Relaxed point defects in NaLaTe2 (R-3m)

Each is one defect in a periodic cell, named by the atoms that it adds and removes. Nearby atoms may have rearranged, and its site needn't be the most stable one. Unless it was free, the lattice is the bulk crystal's, which may come from another functional.

One interstitial H atom (HLa12Na12Te24, charge +1), loosely relaxed in r2SCAN:
49
Lattice="-9.2905 2.6819 -7.4741 -2.3226 -9.3867 -7.4741 -11.6131 1.341 7.4741" pbc="T T T"
La -11.577 -3.925 -11.348
Te -7.023 -6.714 -9.424
Te -13.887 -2.73 -9.418
Te -9.316 -2.693 -9.405
Te -11.648 -6.72 -9.337
Na -18.529 -5.337 -7.523
Na -11.631 -1.365 -7.497
Na -9.222 -5.295 -7.412
Na -14.067 -5.343 -7.34
Te -9.298 -8.034 -5.574
Te -4.624 -8.036 -5.58
Te -20.883 -3.975 -5.615
Te -11.623 -4.019 -5.57
Te -6.942 -3.988 -5.551
Te -13.991 -0.013 -5.615
Te -9.294 0.02 -5.603
Te -16.282 -4.014 -5.537
La -6.867 1.342 -3.953
La -11.691 1.302 -3.871
La -6.959 -6.692 -3.762
La -9.295 -2.661 -3.772
La -16.247 -6.687 -3.706
La -11.6 -6.687 -3.73
La -18.571 -2.67 -3.713
La -13.949 -2.674 -3.741
La -4.644 -2.663 -3.712
La -16.266 1.354 -3.738
Te -11.6 -1.295 -1.959
Te -7.012 -1.218 -1.954
Te -13.891 2.685 -1.961
Te -13.928 -5.338 -1.91
Te -9.267 -5.328 -1.941
Te -16.254 -1.325 -1.917
Te -2.331 -1.331 -1.902
Te -18.561 2.702 -1.91
H -8.387 1.215 -1.789
Na -13.929 -8.032 -0.039
Na -16.278 -3.999 -0.027
Na -11.59 -3.97 -0.048
Na -7.002 -4.032 -0.004
Na -18.573 0 -0.036
Na -13.891 0.026 -0.047
Na -4.665 0.03 -0.024
Na -9.372 -0.142 0.167
Te -9.309 -2.692 1.946
Te -13.94 -2.623 1.904
Te -16.188 1.321 1.867
Te -11.618 1.351 1.945
La -11.608 -1.318 3.774
